Relaxed crystal structures

Ca7NbSi2N9 (P21/m), relaxed in r2SCAN:
{"group": "P2_1/m", "cell": {"a": 6.022, "b": 9.885, "c": 8.964, "beta": 91.99}, "sites": [["Ca", "2e", 0.0901, 0.25, 0.1987], ["Ca", "4f", 0.069, 0.5781, 0.1691], ["Ca", "4f", 0.2489, 0.078, 0.5049], ["Ca", "4f", 0.4322, 0.5557, 0.8336], ["Nb", "2e", 0.7203, 0.25, 0.438], ["Si", "2e", 0.3241, 0.25, 0.938], ["Si", "2e", 0.5411, 0.25, 0.7223], ["N", "2e", 0.2467, 0.25, 0.7412], ["N", "2e", 0.4431, 0.25, 0.3332], ["N", "2e", 0.6201, 0.25, 0.9158], ["N", "4f", 0.1155, 0.5985, 0.6575], ["N", "4f", 0.2328, 0.1007, 0.0181], ["N", "4f", 0.3664, 0.6097, 0.3695]]}

Sr7NbSi2N9 (P21/m), relaxed in r2SCAN:
{"group": "P2_1/m", "cell": {"a": 6.383, "b": 10.314, "c": 9.473, "beta": 90.46}, "sites": [["Sr", "2e", 0.1008, 0.25, 0.205], ["Sr", "4f", 0.0721, 0.5824, 0.1676], ["Sr", "4f", 0.2486, 0.0796, 0.5068], ["Sr", "4f", 0.431, 0.5522, 0.8313], ["Nb", "2e", 0.7164, 0.25, 0.438], ["Si", "2e", 0.3264, 0.25, 0.9334], ["Si", "2e", 0.5402, 0.25, 0.7194], ["N", "2e", 0.2608, 0.25, 0.7461], ["N", "2e", 0.4578, 0.25, 0.3376], ["N", "2e", 0.6067, 0.25, 0.9045], ["N", "4f", 0.1257, 0.605, 0.6521], ["N", "4f", 0.2358, 0.1066, 0.0127], ["N", "4f", 0.3682, 0.616, 0.3709]]}

Ba7NbSi2N9 (P21/m), relaxed in r2SCAN:
{"group": "P2_1/m", "cell": {"a": 6.807, "b": 10.693, "c": 9.958, "beta": 87.78}, "sites": [["Ba", "2e", 0.1149, 0.25, 0.2193], ["Ba", "4f", 0.0786, 0.5838, 0.162], ["Ba", "4f", 0.243, 0.0797, 0.5102], ["Ba", "4f", 0.4313, 0.5484, 0.8281], ["Nb", "2e", 0.7068, 0.25, 0.4379], ["Si", "2e", 0.3189, 0.25, 0.9265], ["Si", "2e", 0.5349, 0.25, 0.7155], ["N", "2e", 0.2705, 0.25, 0.7482], ["N", "2e", 0.4732, 0.25, 0.343], ["N", "2e", 0.5839, 0.25, 0.8932], ["N", "4f", 0.1445, 0.6109, 0.6527], ["N", "4f", 0.2259, 0.113, 0.0054], ["N", "4f", 0.3749, 0.621, 0.3746]]}

Ba3Nb6Si4O26 (P-62m), relaxed in r2SCAN:
{"group": "P-62m", "cell": {"a": 9.051, "c": 7.712}, "sites": [["Ba", "3f", 0.6021, 0, 0], ["Nb", "6i", 0.238, 0, 0.2565], ["Si", "4h", "1/3", "2/3", 0.2924], ["O", "2d", "1/3", "2/3", 0.5], ["O", "3f", 0.2253, 0, 0], ["O", "3g", 0.2843, 0, 0.5], ["O", "6i", 0.8229, 0, 0.2703], ["O", "12l", 0.4876, 0.1837, 0.2138]]}

Na7NbSiS8 (P-4), relaxed in r2SCAN:
{"group": "P-4", "cell": {"a": 7.513, "c": 6.995}, "sites": [["Na", "4h", 0.4108, 0.1885, 1.0002], ["Na", "2g", 0, 0.5, 0.4484], ["Na", "1b", 0, 0, 0.5], ["Nb", "1d", 0.5, 0.5, 0.5], ["Si", "1a", 0, 0, 0], ["S", "4h", 0.0897, 0.2171, 0.1766], ["S", "4h", 0.2819, 0.3773, 0.6847]]}

Na7NbSiSe8 (P-4), relaxed in r2SCAN:
{"group": "P-4", "cell": {"a": 7.821, "c": 7.337}, "sites": [["Na", "4h", 0.4159, 0.1872, -0.0037], ["Na", "2g", 0, 0.5, 0.451], ["Na", "1b", 0, 0, 0.5], ["Nb", "1d", 0.5, 0.5, 0.5], ["Si", "1a", 0, 0, 0], ["Se", "4h", 0.0977, 0.2194, 0.1811], ["Se", "4h", 0.2798, 0.3733, 0.6849]]}

K7NbSiSe8 (P-4), relaxed in r2SCAN:
{"group": "P-4", "cell": {"a": 8.423, "c": 8.05}, "sites": [["K", "4h", 0.4252, 0.1914, 0.0115], ["K", "2g", 0, 0.5, 0.4427], ["K", "1b", 0, 0, 0.5], ["Nb", "1d", 0.5, 0.5, 0.5], ["Si", "1a", 0, 0, 0], ["Se", "4h", 0.0829, 0.2084, 0.1638], ["Se", "4h", 0.3081, 0.3601, 0.6672]]}

K4SiSe4 (P-421c), relaxed in r2SCAN:
{"group": "P-42_1c", "cell": {"a": 8.669, "c": 7.866}, "sites": [["K", "8e", 0.4194, 0.2011, 0.9668], ["Si", "2a", 0, 0, 0], ["Se", "8e", 0.0808, 0.2038, 0.164]]}

La2NbSiN5 (Ima2), relaxed in r2SCAN:
{"group": "Ima2", "cell": {"a": 14.582, "b": 5.877, "c": 5.652}, "sites": [["La", "8c", 0.123, 0.008, 0.5], ["Nb", "4a", 0, 0, 0.0073], ["Si", "4b", 0.25, 0.9287, 0.9936], ["N", "8c", 0.9845, 0.2542, 0.2309], ["N", "8c", 0.1471, 0.0745, -0.0066], ["N", "4b", 0.25, 0.7524, 0.7415]]}

Y2NbSiN5 (Ima2), relaxed in r2SCAN:
{"group": "Ima2", "cell": {"a": 14.272, "b": 5.779, "c": 5.472}, "sites": [["Y", "8c", 0.1175, 0.026, 0.5], ["Nb", "4a", 0, 0, 0.0086], ["Si", "4b", 0.25, 0.9248, 0.973], ["N", "8c", 0.9816, 0.2643, 0.2293], ["N", "8c", 0.1484, 0.079, 1.0245], ["N", "4b", 0.25, 0.831, 0.6586]]}

La2NbSiN5 (Cc), relaxed in r2SCAN:
{"group": "Cc", "cell": {"a": 8.062, "b": 15.007, "c": 8.152, "beta": 92.18}, "sites": [["La", "4a", 0, 0.1206, 0], ["La", "4a", 0.006, 0.3775, 0.4948], ["La", "4a", 0.4818, 0.1254, 0.4651], ["La", "4a", 0.4898, 0.3771, 0.9567], ["Nb", "4a", 0.2387, 0.4843, 0.2266], ["Nb", "4a", 0.2458, 0.0146, 0.7259], ["Si", "4a", 0.2108, 0.247, 0.7672], ["Si", "4a", 0.2819, 0.2523, 0.1934], ["N", "4a", 0.0003, 0.0096, 0.7371], ["N", "4a", 0.0009, 0.4799, 0.738], ["N", "4a", 0.2059, 0.157, 0.2756], ["N", "4a", 0.2092, 0.3559, 0.2583], ["N", "4a", 0.2473, 0.2498, 0.9803], ["N", "4a", 0.2491, 0.4877, 0.9838], ["N", "4a", 0.2598, 0.0131, 0.9856], ["N", "4a", 0.2823, 0.1432, 0.7032], ["N", "4a", 0.2899, 0.3412, 0.6843], ["N", "4a", 0.4962, 0.2534, 0.2316]]}

Y2NbSiN5 (P4/nmm), relaxed in HSE06:
{"group": "P4/nmm", "origin": 1, "cell": {"a": 6.874, "c": 4.996}, "sites": [["Y", "4e", 0.25, 0.25, 0.5], ["Nb", "2c", 0, 0.5, 0.0605], ["Si", "2a", 0, 0, 0], ["N", "8i", 0, 0.2093, 0.199], ["N", "2c", 0, 0.5, 0.6857]]}

Na7NbSiSe8 (P1), relaxed in HSE06:
{"group": "P1", "cell": {"a": 8.229, "b": 7.899, "c": 7.211, "alpha": 86.4, "beta": 92.15, "gamma": 91.62}, "sites": [["Na", "1a", 0.425, 0.19, 0.965], ["Na", "1a", 0.6348, 0.8099, 0.9255], ["Na", "1a", 0.2343, 0.6282, 0.0183], ["Na", "1a", 0.8478, 0.4299, -0.0224], ["Na", "1a", 0.1355, 0.7174, 0.4878], ["Na", "1a", 0.3298, 0.1595, 0.4585], ["Na", "1a", 0.8295, 1.0451, 0.4025], ["Nb", "1a", 0.5612, 0.5719, 0.4649], ["Si", "1a", 0.0174, 0.0226, -0.0423], ["Se", "1a", 0.1074, 0.2317, 0.1465], ["Se", "1a", 0.9451, 0.7882, 0.143], ["Se", "1a", 0.2232, 0.9485, 0.7748], ["Se", "1a", 0.7937, 0.1187, 0.7926], ["Se", "1a", 0.4556, 0.8178, 0.2892], ["Se", "1a", 0.6066, 0.3477, 0.2643], ["Se", "1a", 0.3609, 0.4732, 0.6836], ["Se", "1a", 0.8034, 0.6463, 0.6302]]}

Na7NbSiSe8 (P1), relaxed in r2SCAN:
{"group": "P1", "cell": {"a": 8.142, "b": 7.821, "c": 7.193, "alpha": 85.87, "beta": 94.34, "gamma": 91.54}, "sites": [["Na", "1a", 0.425, 0.19, 0.965], ["Na", "1a", 0.6217, 0.8119, 0.906], ["Na", "1a", 0.2266, 0.6347, 0.003], ["Na", "1a", 0.8392, 0.4419, 0.9685], ["Na", "1a", 0.1453, 0.7225, 0.4729], ["Na", "1a", 0.3445, 0.1701, 0.4549], ["Na", "1a", 0.8436, 0.0548, 0.4029], ["Nb", "1a", 0.5717, 0.5872, 0.457], ["Si", "1a", 0.0071, 0.0349, 0.9467], ["Se", "1a", 0.1083, 0.2438, 0.137], ["Se", "1a", 0.9407, 0.7965, 0.1324], ["Se", "1a", 0.2082, 0.9643, 0.7584], ["Se", "1a", 0.7736, 0.1325, 0.7824], ["Se", "1a", 0.4557, 0.8354, 0.2765], ["Se", "1a", 0.611, 0.3604, 0.2572], ["Se", "1a", 0.3797, 0.4884, 0.6847], ["Se", "1a", 0.822, 0.6646, 0.6225]]}

Na7NbSiSe8 (P21), relaxed in r2SCAN:
{"group": "P2_1", "cell": {"a": 7.865, "b": 13.799, "c": 8.195, "beta": 89.75}, "sites": [["Na", "2a", 0.2813, 0.9499, 0.4211], ["Na", "2a", 0.8999, 1.005, 0.6433], ["Na", "2a", 0.6478, -0.006, 0.2565], ["Na", "2a", 0.4377, 0.0018, 0.86], ["Na", "2a", 0.6194, 0.236, 0.1365], ["Na", "2a", 0.0728, 0.2293, 0.3425], ["Na", "2a", 0.0667, 0.2313, 0.9005], ["Nb", "2a", 0.4701, 0.2395, 0.5702], ["Si", "2a", 0.0344, -0.0134, 0.0653], ["Se", "2a", 0.2546, 0.0908, 0.1246], ["Se", "2a", 0.8087, 0.0761, 0.9697], ["Se", "2a", 0.9631, 0.9039, 0.2963], ["Se", "2a", 0.1071, 0.8816, 0.8579], ["Se", "2a", 0.7223, 0.1616, 0.4659], ["Se", "2a", 0.2439, 0.1248, 0.6183], ["Se", "2a", 0.3961, 0.362, 0.3716], ["Se", "2a", 0.5361, 0.3174, 0.8203]]}

Na7NbSiSe8 (P21), relaxed in r2SCAN:
{"group": "P2_1", "cell": {"a": 7.887, "b": 13.648, "c": 8.225, "beta": 88.87}, "sites": [["Na", "2a", 0.2856, 0.8544, 0.4766], ["Na", "2a", 0.8947, -0.0321, 0.6314], ["Na", "2a", 0.6322, 0.9499, 0.2716], ["Na", "2a", 0.4712, -0.0229, 0.8166], ["Na", "2a", 0.5895, 0.1952, 0.127], ["Na", "2a", 0.0706, 0.1779, 0.3444], ["Na", "2a", 0.1375, 0.1897, 0.8675], ["Si", "2a", 0.4551, 0.1877, 0.5551], ["Nb", "2a", 0.0527, 0.945, 0.055], ["Se", "2a", 0.2891, 0.0503, 0.1088], ["Se", "2a", 0.8159, 0.0421, 0.9671], ["Se", "2a", 0.9747, 0.8654, 0.3055], ["Se", "2a", 0.1167, 0.8295, 0.8412], ["Se", "2a", 0.7038, 0.1219, 0.4587], ["Se", "2a", 0.2531, 0.069, 0.5851], ["Se", "2a", 0.3776, 0.3056, 0.3682], ["Se", "2a", 0.5015, 0.2618, 0.7964]]}
